Relaxed structures from a DFT study of N on O's site in amorphous In-Zn oxide (In:Zn = 2:1)

They can include metastable forms and reference structures, such as a clean host or a free molecule. Learned potentials proposed many of the starting structures, and made any amorphous part.

A periodic cell (In48NO95Zn24, charge +1), relaxed in r2SCAN:
168
Lattice="13.0018 0 0 0 13.0018 0 0 0 13.0018" pbc="T T T"
O 6.824 0.02 0.07
O 3.915 4.052 0.098
O 6.748 5.184 0.123
O 7.512 10.094 0.054
In 8.82 4.755 0.321
O 4.671 7.319 0.42
Zn 2.637 2.737 0.676
Zn 12.579 3.889 0.671
O 7.816 2.899 0.93
In 5.68 3.33 1.039
O 2.201 6.19 1.045
Zn 0.288 6.675 1.244
O 4.244 1.633 1.272
O 9.832 12.141 1.295
In 2.912 8.214 1.384
O 10.948 3.134 1.532
Zn 5.974 6.262 1.507
Zn 10.126 10.255 1.636
O 12.171 10.591 1.707
O 0.123 0.774 1.792
In 10.843 1.084 1.772
O 4.634 9.535 1.779
In 7.817 12.301 1.821
Zn 4.545 11.448 1.956
O 12.783 5.13 2.162
O 9.203 5.168 2.346
O 0.993 8.13 2.507
O 7.018 7.403 2.646
O 10.354 8.592 2.576
O 8.793 1.047 2.739
O 2.265 3.1 2.675
O 4.971 4.823 2.662
In 2.9 5.173 2.717
O 3.092 12.346 2.735
Zn 12.771 12.201 2.916
O 6.279 2.523 2.996
In 8.337 3.133 3.031
O 6.082 12.151 2.994
In 3.392 1.351 3.245
Zn 0.6 2.02 3.247
In 11.13 4.505 3.234
In 12.299 9.15 3.201
In 9.017 7.086 3.333
O 3.622 7.289 3.27
In 5.364 8.419 3.356
O 11.421 0.472 3.804
O 8.603 11.183 3.756
Zn 6.148 0.9 3.938
O 0.452 10.838 4.074
O 9.939 3.153 4.433
O 12.679 3.287 4.42
In 1.877 7.962 4.447
In 9.479 12.964 4.426
O 1.675 0.81 4.486
In 5.579 3.83 4.489
O 7.554 4.386 4.599
O 3.14 9.661 4.573
In 2.469 11.626 4.576
O 2.268 5.667 4.729
O 10.457 5.972 4.677
O 4.618 1.746 4.951
O 5.952 9.323 5.048
In 6.63 11.329 5.003
O 8.881 8.215 5.077
O 12.735 8.365 5.097
Zn 9.421 10.024 5.239
O 7.406 0.334 5.297
In 0.817 4.519 5.629
In 11.36 2.25 5.734
O 4.563 11.78 5.732
In 9.147 4.597 5.946
Zn 11.305 7.19 5.937
O 10.958 11.037 5.892
In 12.963 10.358 6.097
O 9.86 0.898 6.268
O 5.029 4.619 6.286
In 3.77 6.239 6.283
In 7.336 8.18 6.434
In 4.213 9.604 6.411
O 2.506 7.953 6.467
O 7.88 10.484 6.491
O 1.517 11.754 6.513
Zn 4.515 0.549 6.596
In 1.423 0.87 6.575
O 1.704 2.992 6.61
O 12.93 6.01 6.772
O 10.929 3.912 6.988
O 8.027 6.084 7.05
N 5.294 7.64 6.984
O 12.402 1.002 7.237
In 7.92 1.135 7.187
In 10.87 12.429 7.449
O 8.02 3.254 7.524
O 10.584 7.719 7.628
O 6.009 0.512 7.905
In 6.44 4.861 7.901
In 1.05 7.445 7.879
O 0.154 9.329 7.863
O 3.055 1.09 7.954
O 2.683 5.522 7.993
In 2.811 3.385 8.315
O 8.927 12.552 8.323
In 12.049 5.002 8.438
O 5.357 7.069 8.403
O 4.72 10.229 8.364
Zn 8.098 10.758 8.37
O 7.846 8.67 8.491
O 4.983 3.567 8.844
In 9.013 6.885 8.83
Zn 5.471 11.9 9.033
Zn 12.5 1.914 9.069
In 11.485 8.942 9.097
O 11.393 11.217 9.062
O 0.425 3.627 9.186
In 8.99 3.617 9.535
O 2.349 8.118 9.453
In 5.773 1.818 9.588
O 10.314 5.277 9.553
In 3.603 6.459 9.636
O 12.703 6.82 9.596
Zn 3.264 9.821 9.61
O 10.653 2.091 9.709
O 7.589 5.317 9.689
In 6.128 8.875 9.653
Zn 9.447 0.57 9.859
O 7.813 1.842 9.932
In 2.622 0.636 10.05
O 6.936 10.931 9.97
O 0.481 0.589 10.147
O 2.3 11.383 10.138
In 0.185 11.458 10.059
O 4.71 0.16 10.361
O 2.792 2.808 10.356
O 10.056 8.029 10.391
O 12.86 9.438 10.704
O 4.835 5.567 10.951
O 4.508 9.077 10.959
Zn 1.064 4.028 11.05
In 1.069 7.684 11.13
Zn 4.352 3.678 11.182
O 2.086 5.823 11.151
Zn 6.681 5.989 11.33
In 11.171 6.304 11.331
O 7.021 7.936 11.403
O 8.93 12.869 11.527
Zn 11.041 2.699 11.628
O 9.208 3.416 11.715
Zn 7.456 11.574 11.736
O 5.737 2.304 11.814
O 12.065 4.426 11.815
In 8.909 8.581 12.126
O 2.565 0.351 12.242
In 7.872 1.733 12.16
In 2.486 11.159 12.285
O 0.321 11.641 12.258
Zn 10.435 12.1 12.422
In 4.756 0.443 12.576
In 0.458 0.748 12.64
O 11.335 0.951 12.572
Zn 3.55 5.895 12.578
O 9.552 6.598 12.647
O 10.408 10.068 12.57
O 0.968 2.827 12.748
O 12.548 7.481 12.651
O 1.851 9.188 12.786
In 5.579 9.172 12.776
In 12.522 9.698 12.819
O 4.46 11.351 12.937

A periodic cell (In48NO95Zn24, charge +1), relaxed in HSE06:
168
Lattice="13.0018 0 0 0 13.0018 0 0 0 13.0018" pbc="T T T"
O 6.816 0.025 0.074
O 3.919 4.047 0.111
O 6.739 5.177 0.103
In 8.796 4.774 0.316
O 4.668 7.324 0.413
Zn 2.624 2.749 0.697
Zn 12.572 3.888 0.679
O 7.799 2.908 0.928
In 5.671 3.317 1.052
O 2.219 6.19 1.074
Zn 0.306 6.682 1.249
O 4.238 1.629 1.285
O 9.806 12.131 1.305
In 2.922 8.214 1.388
Zn 5.973 6.252 1.489
O 10.97 3.112 1.568
Zn 10.132 10.24 1.623
O 12.176 10.559 1.688
O 0.15 0.771 1.792
In 10.859 1.075 1.768
O 4.644 9.53 1.774
In 7.815 12.367 1.833
Zn 4.543 11.448 1.972
O 12.755 5.146 2.158
O 9.21 5.168 2.335
O 1.015 8.13 2.52
O 7.032 7.385 2.627
O 10.365 8.6 2.612
O 8.806 1.07 2.737
O 2.264 3.106 2.691
O 4.971 4.818 2.668
In 2.917 5.176 2.731
O 3.112 12.353 2.791
Zn 12.765 12.176 2.886
O 6.297 2.53 2.997
In 8.351 3.144 3.024
O 6.097 12.164 2.991
In 11.133 4.504 3.24
In 12.32 9.142 3.193
In 3.379 1.358 3.259
Zn 0.586 2.008 3.279
In 9.027 7.091 3.333
O 3.641 7.315 3.281
In 5.4 8.41 3.328
O 11.411 0.421 3.748
O 8.598 11.21 3.776
Zn 6.147 0.91 3.949
O 0.443 10.829 4.07
O 9.947 3.166 4.439
In 9.488 12.978 4.412
O 1.682 0.827 4.514
O 12.678 3.29 4.469
In 5.596 3.832 4.479
In 1.893 7.961 4.457
O 7.565 4.372 4.594
O 3.09 9.679 4.648
In 2.446 11.635 4.601
O 2.299 5.649 4.728
O 10.45 5.976 4.67
O 4.619 1.764 4.939
O 5.941 9.332 5.015
In 6.635 11.334 4.995
O 8.831 8.214 5.066
O 12.75 8.355 5.083
Zn 9.397 10.024 5.237
O 7.412 0.338 5.297
In 0.862 4.51 5.64
O 4.582 11.781 5.732
In 11.335 2.308 5.793
In 9.142 4.623 5.931
Zn 11.342 7.169 5.937
O 10.957 11.012 5.915
In 12.955 10.344 6.087
O 9.877 0.895 6.245
O 5.069 4.645 6.263
In 3.79 6.237 6.296
In 7.314 8.182 6.437
In 4.241 9.604 6.403
O 2.501 7.898 6.467
O 7.852 10.478 6.489
O 1.463 11.774 6.504
Zn 4.53 0.546 6.594
In 1.405 0.878 6.591
O 1.706 2.991 6.649
O 12.956 5.979 6.783
O 10.885 3.955 7.012
O 8.02 6.076 7.048
N 5.285 7.654 6.994
O 12.388 1.028 7.239
In 7.931 1.129 7.169
In 10.886 12.43 7.433
O 8.032 3.229 7.529
O 10.604 7.685 7.633
O 0.146 9.297 7.834
O 6.029 0.515 7.909
O 3.051 1.07 7.946
In 6.471 4.812 7.878
In 1.052 7.438 7.878
O 2.733 5.485 7.996
In 2.877 3.361 8.299
O 8.953 12.57 8.308
In 12.033 5.021 8.449
O 5.327 7.144 8.4
O 4.709 10.233 8.354
Zn 8.103 10.771 8.356
O 7.849 8.659 8.48
O 5.017 3.525 8.802
In 9.015 6.883 8.816
O 11.427 11.212 9.031
Zn 5.463 11.899 9.033
Zn 12.489 1.918 9.089
In 11.499 8.929 9.086
O 0.369 3.643 9.212
In 8.993 3.621 9.548
O 2.348 8.102 9.456
In 5.782 1.8 9.594
O 10.304 5.288 9.569
In 3.598 6.451 9.628
O 12.709 6.826 9.594
In 6.135 8.89 9.645
Zn 3.264 9.813 9.601
O 10.637 2.1 9.727
O 7.586 5.3 9.66
Zn 9.42 0.582 9.863
O 6.945 10.938 9.949
In 2.617 0.635 10.048
O 7.804 1.862 9.961
O 0.488 0.581 10.133
O 2.291 11.375 10.143
In 0.185 11.464 10.065
O 2.8 2.804 10.324
O 4.7 0.165 10.36
O 10.063 8.03 10.377
O 12.862 9.441 10.694
O 4.814 5.545 10.929
Zn 1.044 4.04 11.046
O 4.531 9.125 10.959
In 1.063 7.687 11.125
Zn 4.336 3.662 11.199
O 2.083 5.84 11.16
Zn 6.662 5.976 11.299
In 11.163 6.309 11.339
O 7.019 7.914 11.36
O 8.919 12.883 11.536
Zn 11.024 2.706 11.643
O 9.193 3.423 11.732
Zn 7.452 11.575 11.735
O 5.719 2.288 11.817
O 12.044 4.441 11.837
In 8.895 8.571 12.089
O 2.555 0.352 12.229
In 7.853 1.745 12.166
In 2.482 11.158 12.276
O 0.323 11.64 12.253
Zn 10.411 12.101 12.436
In 4.74 0.446 12.583
O 11.345 0.946 12.589
Zn 3.545 5.888 12.579
O 9.541 6.605 12.636
O 12.555 7.486 12.645
O 10.399 10.056 12.567
In 0.464 0.746 12.651
O 0.963 2.825 12.742
O 1.862 9.189 12.789
In 5.576 9.158 12.764
In 12.515 9.697 12.797
O 7.498 10.051 12.994
O 4.427 11.378 12.961

A periodic cell (In48NO95Zn24, net moment 1 μB), relaxed in r2SCAN:
168
Lattice="13.0018 0 0 0 13.0018 0 0 0 13.0018" pbc="T T T"
O 4.396 11.33 0.007
O 6.806 12.943 0.039
O 3.906 4.016 0.109
O 6.774 5.254 0.085
In 8.816 4.771 0.241
O 4.607 7.449 0.307
Zn 2.65 2.704 0.697
Zn 12.599 3.892 0.694
O 7.722 2.903 0.932
O 2.201 6.218 1.026
In 5.663 3.441 1.148
Zn 5.988 6.488 1.315
Zn 0.29 6.692 1.26
O 9.748 12.16 1.313
O 4.356 1.664 1.357
In 2.895 8.265 1.433
O 11.022 3.114 1.609
Zn 10.035 10.251 1.686
O 12.091 10.56 1.699
O 0.061 0.753 1.795
In 10.793 1.085 1.775
O 4.716 9.551 1.938
In 7.741 12.475 1.89
Zn 4.54 11.451 2.1
O 12.873 5.116 2.185
O 9.361 5.166 2.213
O 4.945 5.072 2.474
O 7.049 7.514 2.522
O 0.944 8.124 2.522
O 10.3 8.584 2.63
O 2.963 12.368 2.596
O 8.765 1.166 2.747
O 2.248 3.091 2.665
In 2.837 5.197 2.728
Zn 12.598 12.176 2.873
In 8.42 3.282 3
O 5.981 12.428 3.038
Zn 0.561 2.018 3.22
O 3.537 7.344 3.211
In 12.248 9.107 3.219
In 3.364 1.335 3.269
O 6.358 3.006 3.286
In 11.208 4.525 3.27
In 8.956 6.979 3.379
In 5.388 8.306 3.533
O 8.492 11.249 3.647
O 11.327 0.462 3.81
Zn 6.107 1.311 4.1
O 0.277 10.86 4.071
In 5.891 4.825 4.354
O 7.919 5.083 4.398
In 2.25 11.674 4.414
In 9.372 12.995 4.44
O 1.57 0.791 4.474
O 9.907 3.203 4.493
O 12.68 3.272 4.451
In 1.893 7.881 4.495
O 2.931 9.724 4.51
O 2.277 5.68 4.747
O 10.586 6.006 4.682
O 4.434 1.647 4.986
O 8.787 8.243 5.036
In 6.517 11.482 4.968
O 12.809 8.337 5.119
N 5.598 6.867 5.24
O 5.827 9.448 5.249
Zn 9.301 10.043 5.213
O 7.368 0.502 5.271
In 0.876 4.496 5.645
In 11.352 2.225 5.747
O 4.458 11.865 5.671
O 10.942 10.92 5.91
In 9.246 4.668 6.004
Zn 11.399 7.183 5.985
In 12.952 10.31 6.114
O 9.864 0.871 6.274
O 5.157 4.494 6.279
In 7.209 7.843 6.268
In 3.965 9.896 6.32
O 8.002 10.992 6.342
In 4.008 6.286 6.52
O 2.746 7.999 6.529
O 1.538 11.691 6.474
Zn 4.454 0.591 6.612
In 1.415 0.819 6.58
O 1.67 2.941 6.651
O 0.005 6.002 6.799
O 10.981 3.898 7.021
O 12.398 0.957 7.246
In 7.919 1.088 7.215
O 8.06 6.026 7.167
In 10.838 12.361 7.412
O 8.065 3.213 7.451
O 10.597 7.632 7.653
O 0.266 9.235 7.84
O 5.975 0.453 7.898
In 1.205 7.38 7.893
O 2.998 1.041 8.008
In 6.428 4.758 7.959
O 2.669 5.509 8.021
O 7.735 8.715 8.108
Zn 8.015 10.778 8.208
O 5.27 6.88 8.334
O 4.642 10.158 8.276
In 2.747 3.354 8.364
O 8.964 12.554 8.378
In 12.047 5.046 8.456
O 4.91 3.483 8.87
In 8.912 6.964 8.933
In 11.579 8.883 9.043
O 11.487 11.15 8.977
Zn 5.43 11.83 9.009
Zn 12.517 1.901 9.052
O 0.412 3.63 9.204
In 6.112 8.745 9.444
In 9.035 3.567 9.489
O 2.399 8.088 9.524
In 5.755 1.745 9.592
O 10.29 5.298 9.564
O 12.745 6.81 9.619
O 10.68 2.089 9.724
O 7.56 5.061 9.697
In 3.677 6.425 9.681
Zn 3.287 9.806 9.674
O 6.923 10.853 9.843
Zn 9.478 0.573 9.887
O 7.809 1.81 9.898
In 2.62 0.61 10.1
In 0.184 11.452 10.086
O 0.471 0.583 10.192
O 2.302 11.36 10.215
O 4.697 0.077 10.387
O 2.749 2.774 10.405
O 10.157 8.076 10.354
O 7.426 7.639 10.707
O 12.886 9.432 10.725
O 4.642 9.044 10.884
O 4.829 5.503 11.044
Zn 1.063 4.019 11.073
Zn 4.34 3.623 11.2
O 2.086 5.795 11.157
Zn 6.697 5.9 11.235
In 1.097 7.674 11.167
In 11.201 6.309 11.306
O 8.894 12.849 11.52
Zn 11.047 2.702 11.638
Zn 7.457 11.522 11.615
O 9.2 3.356 11.729
O 5.712 2.241 11.777
O 12.059 4.42 11.843
In 8.886 8.539 11.996
In 7.82 1.724 12.145
O 2.56 0.377 12.318
O 0.266 11.65 12.289
In 2.401 11.207 12.385
Zn 10.372 12.085 12.46
In 4.753 0.437 12.633
O 11.283 0.947 12.579
Zn 3.534 5.876 12.605
O 9.561 6.605 12.58
O 10.327 10.064 12.593
In 0.407 0.761 12.651
O 12.547 7.48 12.658
O 7.415 9.902 12.744
O 0.967 2.813 12.773
O 1.863 9.208 12.818
In 5.4 9.36 12.814
In 12.437 9.682 12.813

A periodic cell (In48NO95Zn24, net moment 1 μB), relaxed in HSE06:
168
Lattice="13.0018 0 0 0 13.0018 0 0 0 13.0018" pbc="T T T"
O 4.376 11.337 0.014
O 6.793 12.947 0.048
O 3.913 4.009 0.133
O 6.773 5.269 0.068
In 8.793 4.791 0.238
O 4.607 7.458 0.306
Zn 2.632 2.715 0.719
Zn 12.588 3.887 0.694
O 7.68 2.915 0.932
O 2.216 6.213 1.055
In 5.645 3.432 1.186
Zn 5.989 6.486 1.305
Zn 0.305 6.7 1.266
O 9.73 12.145 1.315
O 4.345 1.656 1.372
In 2.904 8.258 1.438
O 11.038 3.091 1.642
Zn 10.052 10.23 1.663
O 12.102 10.526 1.673
O 0.081 0.745 1.787
In 10.8 1.073 1.759
O 4.716 9.554 1.93
In 7.74 12.492 1.892
Zn 4.531 11.456 2.115
O 12.829 5.129 2.169
O 9.352 5.151 2.206
O 4.945 5.07 2.499
O 7.057 7.496 2.526
O 0.967 8.128 2.527
O 10.322 8.578 2.641
O 8.767 1.182 2.72
O 2.24 3.092 2.68
In 2.846 5.197 2.74
O 2.969 12.369 2.655
Zn 12.588 12.15 2.836
In 8.426 3.287 2.991
O 5.995 12.424 3.035
Zn 0.532 2.003 3.246
O 3.56 7.37 3.224
In 12.269 9.097 3.207
In 3.34 1.337 3.285
O 6.379 3.024 3.306
In 11.205 4.518 3.272
In 8.97 6.982 3.376
In 5.412 8.311 3.511
O 11.312 0.418 3.745
O 8.491 11.281 3.66
Zn 6.104 1.316 4.099
O 0.258 10.85 4.062
In 9.376 0.024 4.412
In 5.909 4.847 4.358
O 7.923 5.112 4.397
In 2.207 11.681 4.437
O 1.563 0.805 4.496
O 9.893 3.215 4.501
O 12.664 3.274 4.491
In 1.911 7.876 4.499
O 2.883 9.743 4.569
O 2.23 5.686 4.702
O 10.586 6.002 4.676
O 4.432 1.638 4.976
O 8.797 8.253 5.021
In 6.529 11.493 4.964
O 12.823 8.329 5.103
O 5.831 9.452 5.207
Zn 9.296 10.068 5.204
O 7.382 0.513 5.259
N 5.62 6.899 5.27
In 0.895 4.494 5.65
O 4.492 11.856 5.692
In 11.322 2.285 5.806
O 10.952 10.908 5.935
In 9.243 4.701 5.991
Zn 11.429 7.171 5.982
In 12.946 10.291 6.106
O 9.882 0.866 6.245
O 5.184 4.535 6.274
In 7.249 7.851 6.263
In 4.006 9.89 6.301
O 7.986 10.987 6.342
O 2.765 7.972 6.528
O 1.47 11.724 6.468
Zn 4.461 0.587 6.613
In 1.391 0.839 6.592
In 4.071 6.324 6.59
O 1.677 2.955 6.672
O 0.026 5.981 6.817
O 10.942 3.945 7.04
In 7.93 1.081 7.191
O 8.062 6.022 7.175
O 12.381 0.994 7.253
In 10.858 12.369 7.398
O 8.074 3.189 7.46
O 10.614 7.608 7.659
O 0.262 9.194 7.812
O 5.997 0.456 7.899
In 6.46 4.703 7.945
In 1.223 7.366 7.887
O 2.985 1.031 7.997
O 2.703 5.497 8.03
O 7.737 8.709 8.101
Zn 8.025 10.787 8.203
In 2.797 3.345 8.347
O 4.641 10.146 8.26
O 5.258 6.899 8.378
O 8.992 12.578 8.358
In 12.032 5.066 8.471
O 4.934 3.443 8.833
In 8.923 6.966 8.927
O 11.525 11.147 8.945
In 11.597 8.868 9.035
Zn 5.426 11.823 9
Zn 12.507 1.91 9.077
O 0.369 3.648 9.218
In 6.122 8.745 9.44
In 9.034 3.568 9.51
O 2.395 8.071 9.527
In 5.761 1.725 9.593
O 10.278 5.306 9.582
O 12.744 6.812 9.628
O 10.661 2.098 9.741
O 7.548 5.028 9.684
In 3.665 6.414 9.699
Zn 3.291 9.79 9.657
O 6.929 10.857 9.826
Zn 9.443 0.586 9.892
O 7.796 1.826 9.935
In 2.618 0.612 10.093
In 0.19 11.455 10.082
O 0.48 0.575 10.184
O 2.298 11.348 10.205
O 10.168 8.081 10.344
O 4.684 0.074 10.373
O 2.752 2.775 10.375
O 7.447 7.619 10.666
O 12.892 9.436 10.713
O 4.665 9.068 10.877
O 4.812 5.479 11.04
Zn 1.047 4.027 11.064
Zn 4.327 3.603 11.223
O 2.081 5.809 11.177
Zn 6.681 5.891 11.206
In 1.091 7.677 11.162
In 11.199 6.314 11.314
O 8.876 12.858 11.53
Zn 7.449 11.518 11.614
Zn 11.028 2.704 11.652
O 5.686 2.212 11.768
O 9.184 3.357 11.759
O 12.041 4.428 11.855
In 8.881 8.528 11.967
In 7.791 1.735 12.156
O 2.558 0.363 12.301
O 0.274 11.645 12.276
In 2.401 11.194 12.357
Zn 10.348 12.086 12.464
In 4.739 0.435 12.638
O 11.295 0.939 12.587
Zn 3.534 5.868 12.617
O 9.559 6.613 12.574
O 10.321 10.053 12.579
In 0.416 0.752 12.657
O 12.554 7.489 12.653
O 7.396 9.869 12.702
O 0.961 2.804 12.764
O 1.888 9.203 12.813
In 5.38 9.371 12.812
In 12.429 9.68 12.785

A periodic cell (In48NO95Zn24, charge -1), relaxed in r2SCAN:
168
Lattice="13.0018 0 0 0 13.0018 0 0 0 13.0018" pbc="T T T"
O 4.389 11.329 0.027
O 6.806 12.935 0.041
O 3.916 4.008 0.08
O 6.771 5.27 0.08
In 8.805 4.782 0.25
O 4.605 7.448 0.3
Zn 2.65 2.718 0.686
Zn 12.608 3.901 0.691
O 7.708 2.912 0.947
O 2.186 6.207 0.996
In 5.651 3.457 1.171
Zn 5.985 6.494 1.337
Zn 0.285 6.696 1.259
O 9.746 12.171 1.314
O 4.348 1.667 1.36
In 2.89 8.262 1.418
O 11.039 3.109 1.608
Zn 10.033 10.267 1.709
O 12.092 10.578 1.703
O 0.067 0.759 1.797
In 10.793 1.085 1.786
In 7.736 12.482 1.894
O 4.726 9.535 1.957
Zn 4.534 11.429 2.128
O 12.864 5.122 2.183
O 9.364 5.168 2.213
O 4.949 5.075 2.474
O 7.074 7.547 2.489
O 0.926 8.133 2.504
O 2.959 12.355 2.614
O 2.245 3.097 2.652
In 2.847 5.216 2.718
O 10.301 8.602 2.653
O 8.765 1.172 2.752
Zn 12.632 12.187 2.893
In 8.398 3.29 3.025
O 5.973 12.445 3.038
Zn 0.564 2.034 3.215
O 3.488 7.334 3.172
In 12.253 9.124 3.224
In 3.347 1.332 3.26
O 6.334 3.022 3.304
In 11.204 4.522 3.267
In 8.942 6.985 3.377
In 5.38 8.275 3.583
O 8.493 11.247 3.626
O 11.326 0.45 3.812
Zn 6.082 1.327 4.099
O 0.307 10.86 4.076
In 5.876 4.843 4.434
O 7.93 5.038 4.402
In 9.367 12.981 4.442
O 1.555 0.794 4.475
O 9.921 3.191 4.488
O 12.684 3.273 4.456
In 1.898 7.874 4.489
O 2.94 9.714 4.517
In 2.288 11.678 4.462
O 2.256 5.673 4.734
O 10.588 6.007 4.678
O 4.406 1.633 4.983
In 6.523 11.51 4.969
O 8.775 8.223 5.059
O 12.816 8.334 5.116
N 5.57 6.854 5.156
Zn 9.282 10.021 5.226
O 7.357 0.529 5.259
O 5.881 9.533 5.257
In 11.354 2.219 5.745
In 0.877 4.496 5.653
O 4.409 11.868 5.672
O 10.95 10.898 5.902
In 9.255 4.663 6.001
Zn 11.403 7.184 5.976
In 12.961 10.305 6.116
In 7.142 7.782 6.229
O 9.866 0.86 6.266
In 4.021 9.855 6.303
O 8.083 11.111 6.329
O 5.088 4.372 6.363
In 4.057 6.265 6.487
O 2.762 7.981 6.525
O 1.506 11.714 6.499
Zn 4.449 0.587 6.613
In 1.406 0.832 6.585
O 1.664 2.944 6.669
O 0.006 6.003 6.803
O 10.982 3.897 7.018
In 7.928 1.064 7.212
O 8.059 6.002 7.169
O 12.387 0.96 7.251
In 10.832 12.344 7.4
O 8.076 3.185 7.463
O 10.608 7.62 7.652
O 0.278 9.22 7.836
O 5.979 0.437 7.897
In 6.424 4.71 7.946
In 1.23 7.37 7.882
O 3.008 1.048 8.006
O 2.687 5.508 8.01
O 7.72 8.72 8.053
Zn 8.022 10.773 8.177
In 2.824 3.354 8.329
O 5.278 6.904 8.33
O 4.645 10.153 8.273
O 8.984 12.564 8.402
In 12.033 5.058 8.455
In 8.904 6.979 8.908
O 4.932 3.464 8.968
In 11.597 8.87 9.041
O 11.5 11.138 8.962
Zn 5.429 11.815 9.008
Zn 12.514 1.912 9.051
O 0.378 3.643 9.208
In 6.117 8.745 9.426
In 9.03 3.568 9.498
O 2.404 8.094 9.527
In 5.779 1.704 9.611
O 10.273 5.309 9.564
O 12.741 6.819 9.621
O 10.682 2.103 9.74
O 7.538 5.038 9.692
In 3.684 6.43 9.663
Zn 3.294 9.809 9.675
O 6.944 10.853 9.822
Zn 9.495 0.582 9.906
O 7.821 1.802 9.925
In 2.618 0.625 10.099
In 0.187 11.453 10.081
O 0.469 0.584 10.187
O 2.303 11.364 10.212
O 10.156 8.086 10.344
O 4.692 0.054 10.391
O 2.732 2.784 10.385
O 7.444 7.634 10.673
O 12.889 9.437 10.728
O 4.666 9.079 10.887
Zn 1.07 4.019 11.049
O 4.828 5.525 11.042
O 2.086 5.796 11.138
Zn 4.358 3.624 11.168
Zn 6.699 5.903 11.226
In 1.097 7.671 11.165
In 11.194 6.315 11.302
O 8.899 12.847 11.531
Zn 7.463 11.521 11.602
Zn 11.048 2.714 11.65
O 9.197 3.362 11.746
O 5.711 2.22 11.781
O 12.053 4.432 11.85
In 8.886 8.542 11.988
In 7.819 1.727 12.165
O 2.56 0.38 12.315
O 0.268 11.655 12.287
In 2.404 11.21 12.38
Zn 10.378 12.084 12.468
In 4.753 0.434 12.648
O 11.285 0.949 12.581
Zn 3.534 5.872 12.593
O 9.557 6.613 12.578
O 10.329 10.064 12.603
In 0.407 0.765 12.653
O 12.542 7.486 12.653
O 7.416 9.902 12.725
O 0.966 2.816 12.762
O 1.862 9.213 12.809
In 5.403 9.359 12.834
In 12.44 9.686 12.821
